Relaxed crystal structures

Ba5Ru2O9(O2) (C2/c), relaxed in r2SCAN+rVV10:
{"group": "C2/c", "cell": {"a": 5.94, "b": 10.23, "c": 18.056, "beta": 90.84}, "sites": [["Ba", "4e", 0, 0.1649, 0.25], ["Ba", "8f", 0.0012, 0.4996, 0.1388], ["Ba", "8f", 0.0054, 0.1653, 0.484], ["Ru", "8f", 0.0045, 0.1675, 0.674], ["O", "4e", 0, 0.6829, 0.25], ["O", "8f", 0.0077, 0.01, 0.6205], ["O", "8f", 0.1083, 0.4638, 0.5], ["O", "8f", 0.2235, 0.2439, 0.8867], ["O", "8f", 0.2229, 0.0946, 0.7522], ["O", "8f", 0.2411, 0.2449, 0.6215]]}

Ba5Ru2O9Cl2 (P63/mmc), relaxed in r2SCAN+rVV10:
{"group": "P6_3/mmc", "cell": {"a": 5.796, "c": 24.996}, "sites": [["Ba", "2c", "1/3", "2/3", 0.25], ["Ba", "4f", "2/3", "1/3", 0.1706], ["Ba", "4f", "1/3", "2/3", 0.0821], ["Ru", "4e", 0, 0, 0.194], ["O", "6h", 0.8484, 0.6968, 0.25], ["O", "12k", 0.1605, 0.321, 0.1559], ["Cl", "4f", "2/3", "1/3", 0.0458]]}

Ba5Ru2O9I2 (P63/mmc), relaxed in r2SCAN+rVV10:
{"group": "P6_3/mmc", "cell": {"a": 5.841, "c": 26.81}, "sites": [["Ba", "2c", "1/3", "2/3", 0.25], ["Ba", "4f", "2/3", "1/3", 0.1768], ["Ba", "4f", "1/3", "2/3", 0.0942], ["Ru", "4e", 0, 0, 0.1979], ["O", "6h", 0.8487, 0.6974, 0.25], ["O", "12k", 0.16, 0.32, 0.1628], ["I", "4f", "2/3", "1/3", 0.0461]]}

Ba5Ru2O9I2 (P63/mmc), relaxed in r2SCAN:
{"group": "P6_3/mmc", "cell": {"a": 5.876, "c": 27.043}, "sites": [["Ba", "2c", "1/3", "2/3", 0.25], ["Ba", "4f", "2/3", "1/3", 0.1774], ["Ba", "4f", "1/3", "2/3", 0.0954], ["Ru", "4e", 0, 0, 0.1982], ["O", "6h", 0.8494, 0.6988, 0.25], ["O", "12k", 0.1594, 0.3188, 0.1634], ["I", "4f", "2/3", "1/3", 0.0469]]}

Ba5O4F2 (P-3m1), relaxed in r2SCAN+rVV10:
{"group": "P-3m1", "cell": {"a": 4.006, "c": 16.253}, "sites": [["Ba", "1a", 0, 0, 0], ["O", "2d", "1/3", "2/3", 0.0955], ["Ba", "2d", "2/3", "1/3", 0.1911], ["O", "2c", 0, 0, 0.2866], ["Ba", "2d", "1/3", "2/3", 0.3821], ["F", "2d", "2/3", "1/3", 0.4496]]}

Ba5Ru2O9I2 (R-3m), relaxed in r2SCAN+rVV10:
{"group": "R-3m", "cell": {"a": 5.76, "c": 40.543}, "sites": [["Ba", "3a", 0, 0, 0], ["Ba", "6c", 0, 0, 0.2819], ["Ba", "6c", 0, 0, 0.1018], ["Ru", "6c", 0, 0, 0.3644], ["O", "9e", 0.5, 0, 0], ["O", "18h", 0.1752, 0.8248, 0.0561], ["I", "6c", 0, 0, 0.1961]]}

Ba5Ru2O9I2 (R3m), relaxed in r2SCAN+rVV10:
{"group": "R3m", "cell": {"a": 5.835, "c": 40.242}, "sites": [["Ba", "3a", 0, 0, 0.3333], ["Ba", "3a", 0, 0, 0.7156], ["Ba", "3a", 0, 0, 0.6177], ["Ba", "3a", 0, 0, 0.4372], ["Ba", "3a", 0, 0, 0.2296], ["Ru", "3a", 0, 0, 0.0345], ["Ru", "3a", 0, 0, 0.9651], ["O", "9b", 0.8487, 0.1513, -0.0003], ["O", "9b", 0.1602, 0.8398, 0.0579], ["O", "9b", 0.1601, 0.8399, 0.9416], ["I", "3a", 0, 0, 0.8028], ["I", "3a", 0, 0, 0.5306]]}

Ba5Ru2O9I2 (P63mc), relaxed in r2SCAN+rVV10:
{"group": "P6_3mc", "cell": {"a": 5.753, "c": 27.188}, "sites": [["Ba", "2b", "1/3", "2/3", 0.25], ["Ba", "2a", 0, 0, 0.3269], ["Ba", "2b", "2/3", "1/3", 0.173], ["Ba", "2b", "1/3", "2/3", 0.4021], ["Ba", "2b", "1/3", "2/3", 0.0987], ["Ru", "2b", "2/3", "1/3", 0.2962], ["Ru", "2a", 0, 0, 0.2036], ["O", "6c", 0.8334, 0.1666, 0.2497], ["O", "6c", 0.5084, 0.4916, 0.3334], ["O", "6c", 0.1582, 0.8418, 0.1661], ["I", "2a", 0, 0, 0.4548], ["I", "2b", "2/3", "1/3", 0.0444]]}

Ba5Ru2O9I2 (R-3m), relaxed in r2SCAN+rVV10:
{"group": "R-3m", "cell": {"a": 5.753, "c": 81.517}, "sites": [["Ba", "3a", 0, 0, 0], ["Ba", "6c", 0, 0, 0.3077], ["Ba", "6c", 0, 0, 0.0506], ["Ba", "3b", 0, 0, 0.5], ["Ba", "6c", 0, 0, 0.141], ["Ba", "6c", 0, 0, 0.4494], ["Ru", "6c", 0, 0, 0.3488], ["Ru", "6c", 0, 0, 0.1821], ["O", "9e", 0.5, 0, 0], ["O", "18h", 0.1752, 0.8248, 0.0279], ["O", "9d", 0.5, 0, 0.5], ["O", "18h", 0.8249, 0.1751, 0.5279], ["I", "6c", 0, 0, 0.2648], ["I", "6c", 0, 0, 0.0984]]}
